Relaxed structures: Os(0001) on CaF2(110) (fluorite structure)

The metal film is strained to fit the substrate, and the learned potential PET-MAD placed it. DFT then relaxed the substrate's upper half and the film's two nearest planes, with the rest of the film rigid.

The substrate's slab alone (25 Ca and 50 F atoms), relaxed in r2SCAN+rVV10:
75
Lattice="0 5.4162 0 -19.149 0 0 0 0 28.1657" pbc="T T F"
F -17.234 1.294 5.5
F -13.405 1.294 5.5
F -9.575 1.294 5.5
F -5.745 1.294 5.5
F -1.915 1.294 5.5
F -17.234 4.127 5.501
F -13.404 4.127 5.501
F -9.575 4.127 5.501
F -5.745 4.127 5.501
F -1.915 4.127 5.501
Ca -15.319 0.003 5.657
Ca -11.49 0.003 5.657
Ca -7.66 0.003 5.657
Ca -3.83 0.003 5.657
Ca 0 0.003 5.657
F -15.319 1.362 7.443
F -11.49 1.362 7.443
F -7.66 1.362 7.443
F -3.83 1.362 7.443
F 0 1.362 7.443
Ca -17.234 2.71 7.361
Ca -13.404 2.71 7.361
Ca -9.575 2.71 7.361
Ca -5.745 2.71 7.361
Ca -1.915 2.71 7.361
F -15.319 4.058 7.443
F -11.489 4.058 7.443
F -7.66 4.058 7.443
F -3.83 4.058 7.443
F 0 4.058 7.443
Ca -15.319 0 9.341
Ca -11.489 0 9.341
Ca -7.66 0 9.341
Ca -3.83 0 9.341
Ca 0 0 9.341
F -17.234 1.354 9.341
F -13.404 1.354 9.341
F -9.575 1.354 9.341
F -5.745 1.354 9.341
F -1.915 1.354 9.341
F -17.234 4.062 9.341
F -13.404 4.062 9.341
F -9.575 4.062 9.341
F -5.745 4.062 9.341
F -1.915 4.062 9.341
F -15.319 1.36 11.239
F -11.49 1.36 11.239
F -7.66 1.36 11.239
F -3.83 1.36 11.239
F 0 1.36 11.239
F -15.319 4.056 11.239
F -11.49 4.056 11.239
F -7.66 4.056 11.239
F -3.83 4.056 11.239
F 0 4.056 11.239
Ca -17.234 2.708 11.321
Ca -13.405 2.708 11.321
Ca -9.575 2.708 11.321
Ca -5.745 2.708 11.321
Ca -1.915 2.708 11.321
Ca -15.319 0.001 13.025
Ca -11.49 0.001 13.025
Ca -7.66 0.001 13.025
Ca -3.83 0.001 13.025
Ca 0 0.001 13.025
F -17.234 1.293 13.18
F -13.404 1.293 13.18
F -9.575 1.293 13.18
F -5.745 1.293 13.18
F -1.915 1.293 13.18
F -17.234 4.126 13.18
F -13.405 4.126 13.18
F -9.575 4.126 13.18
F -5.745 4.126 13.18
F -1.915 4.126 13.18

The strained film alone (64 Os atoms), relaxed in r2SCAN+rVV10:
64
Lattice="0 5.4162 0 -19.149 0 0 0 0 28.1657" pbc="T T F"
Os -17.941 0.74 15.482
Os -13.153 0.74 15.482
Os -8.366 0.74 15.482
Os -3.579 0.74 15.482
Os -15.547 2.094 15.482
Os -10.76 2.094 15.482
Os -5.973 2.094 15.482
Os -1.185 2.094 15.482
Os -17.941 3.448 15.482
Os -13.153 3.448 15.482
Os -8.366 3.448 15.482
Os -3.579 3.448 15.482
Os -15.547 4.802 15.482
Os -10.76 4.802 15.482
Os -5.973 4.802 15.482
Os -1.185 4.802 15.482
Os -16.349 0.74 17.564
Os -11.562 0.74 17.564
Os -6.774 0.74 17.564
Os -1.987 0.74 17.564
Os -18.742 2.094 17.564
Os -13.955 2.094 17.564
Os -9.168 2.094 17.564
Os -4.381 2.094 17.564
Os -16.349 3.448 17.564
Os -11.562 3.448 17.564
Os -6.774 3.448 17.564
Os -1.987 3.448 17.564
Os -18.742 4.803 17.564
Os -13.955 4.803 17.564
Os -9.168 4.803 17.564
Os -4.381 4.803 17.564
Os -17.932 0.742 19.709
Os -13.145 0.742 19.709
Os -8.358 0.742 19.709
Os -3.57 0.742 19.709
Os -15.539 2.096 19.709
Os -10.751 2.096 19.709
Os -5.964 2.096 19.709
Os -1.177 2.096 19.709
Os -17.932 3.45 19.709
Os -13.145 3.45 19.709
Os -8.358 3.45 19.709
Os -3.57 3.45 19.709
Os -15.539 4.804 19.709
Os -10.751 4.804 19.709
Os -5.964 4.804 19.709
Os -1.177 4.804 19.709
Os -16.336 0.742 21.865
Os -11.549 0.742 21.865
Os -6.762 0.742 21.865
Os -1.975 0.742 21.865
Os -18.73 2.096 21.865
Os -13.943 2.096 21.865
Os -9.155 2.096 21.865
Os -4.368 2.096 21.865
Os -16.336 3.45 21.865
Os -11.549 3.45 21.865
Os -6.762 3.45 21.865
Os -1.975 3.45 21.865
Os -18.73 4.804 21.865
Os -13.943 4.804 21.865
Os -9.155 4.804 21.865
Os -4.368 4.804 21.865
